Relaxed surfaces of Nb2Si2PAs (Pmma)

Miller indices refer to the conventional cell with roughly a = 4.9 Å, b = 4.9 Å, c = 7.8 Å. A slab's termination, or an adsorbate's site, needn't be the most stable one. Unless it was free, the lattice is the bulk crystal's, which may come from another functional.

A (001) slab (4 As, 8 Nb, 4 P and 8 Si atoms), relaxed in RPBE:
24
Lattice="4.9349 0 0 0 4.9347 0 0 0 28.8892" pbc="T T F"
As 3.701 2.467 7.338
P 1.234 0 7.579
Nb 3.701 0 8.466
Nb 1.234 2.467 8.467
Si 0.002 1.232 10.486
Si 2.466 1.232 10.486
Si 0.002 3.702 10.486
Si 2.466 3.702 10.486
Nb 1.234 0 12.55
Nb 3.701 2.467 12.52
P 3.701 0 13.555
As 1.234 2.467 13.599
P 1.234 0 15.334
As 3.701 2.467 15.29
Nb 3.701 0 16.34
Nb 1.234 2.467 16.37
Si 2.469 1.232 18.403
Si 4.933 1.232 18.403
Si 2.469 3.702 18.403
Si 4.933 3.702 18.403
Nb 1.234 0 20.423
Nb 3.701 2.467 20.422
P 3.701 0 21.311
As 1.234 2.467 21.551

A (001) slab with H added as an adsorbate (8 As, 1 H, 16 Nb, 8 P and 16 Si atoms), relaxed in RPBE with the first 24 atoms held:
49
Lattice="4.9349 4.9347 0 -4.9349 4.9347 0 0 0 28.8892" pbc="T T F"
As -1.234 2.467 6.088
As -1.234 7.402 6.088
P -3.701 4.935 6.329
P 1.234 4.935 6.329
Nb 1.234 2.467 7.217
Nb -1.234 4.935 7.216
Nb 3.701 4.935 7.216
Nb 1.234 7.402 7.217
Si 0.002 1.232 9.236
Si -2.469 3.702 9.236
Si 0.002 3.702 9.236
Si 2.466 3.702 9.236
Si -2.469 6.167 9.236
Si 0.002 6.167 9.236
Si 2.466 6.167 9.236
Si 0.002 8.637 9.236
Nb -1.234 2.467 11.27
Nb -3.701 4.935 11.3
Nb 1.234 4.935 11.3
Nb -1.234 7.402 11.27
As 1.234 2.467 12.349
P -1.234 4.935 12.305
P 3.701 4.935 12.305
As 1.234 7.402 12.349
As -1.234 2.468 14.033
As -1.234 7.401 14.033
P -3.7 4.935 14.076
P 1.233 4.935 14.076
Nb 1.234 2.467 15.111
Nb -1.234 4.935 15.078
Nb 3.701 4.935 15.083
Nb 1.234 7.402 15.111
Si 0.002 1.236 17.145
Si -2.467 3.701 17.146
Si 0 3.701 17.146
Si 2.466 3.699 17.145
Si -2.467 6.169 17.146
Si 0 6.169 17.146
Si 2.466 6.17 17.145
Si 0.002 8.634 17.145
Nb -1.234 2.44 19.167
Nb -3.729 4.935 19.168
Nb 1.261 4.935 19.168
Nb -1.234 7.429 19.167
P -1.234 4.935 20.081
P 3.701 4.935 20.073
As 1.234 2.467 20.341
As 1.234 7.402 20.341
H -1.234 4.935 21.511

A (001) slab with H added as an adsorbate (8 As, 1 H, 16 Nb, 8 P and 16 Si atoms), relaxed in RPBE with the first 24 atoms held:
49
Lattice="4.9349 4.9347 0 -4.9349 4.9347 0 0 0 28.8892" pbc="T T F"
As -1.234 2.467 6.088
As -1.234 7.402 6.088
P -3.701 4.935 6.329
P 1.234 4.935 6.329
Nb 1.234 2.467 7.217
Nb -1.234 4.935 7.216
Nb 3.701 4.935 7.216
Nb 1.234 7.402 7.217
Si 0.002 1.232 9.236
Si -2.469 3.702 9.236
Si 0.002 3.702 9.236
Si 2.466 3.702 9.236
Si -2.469 6.167 9.236
Si 0.002 6.167 9.236
Si 2.466 6.167 9.236
Si 0.002 8.637 9.236
Nb -1.234 2.467 11.27
Nb -3.701 4.935 11.3
Nb 1.234 4.935 11.3
Nb -1.234 7.402 11.27
As 1.234 2.467 12.349
P -1.234 4.935 12.305
P 3.701 4.935 12.305
As 1.234 7.402 12.349
As -1.232 2.467 14.033
As -1.235 7.402 14.033
P -3.701 4.937 14.076
P 1.234 4.933 14.076
Nb 1.234 2.467 15.114
Nb -1.234 4.935 15.079
Nb 3.701 4.935 15.079
Nb 1.234 7.402 15.114
Si -0.004 1.23 17.146
Si -2.463 3.705 17.141
Si -0.004 3.705 17.146
Si 2.472 3.705 17.146
Si -2.463 6.165 17.146
Si -0.004 6.164 17.141
Si 2.472 6.164 17.141
Si -0.004 8.64 17.141
Nb -1.266 2.467 19.169
Nb -3.701 4.902 19.17
Nb 1.234 4.967 19.17
Nb -1.201 7.402 19.169
P -1.234 4.935 20.12
P 3.701 4.935 20.12
As 1.234 2.467 20.201
As 1.234 7.402 20.306
H 1.234 2.467 21.728
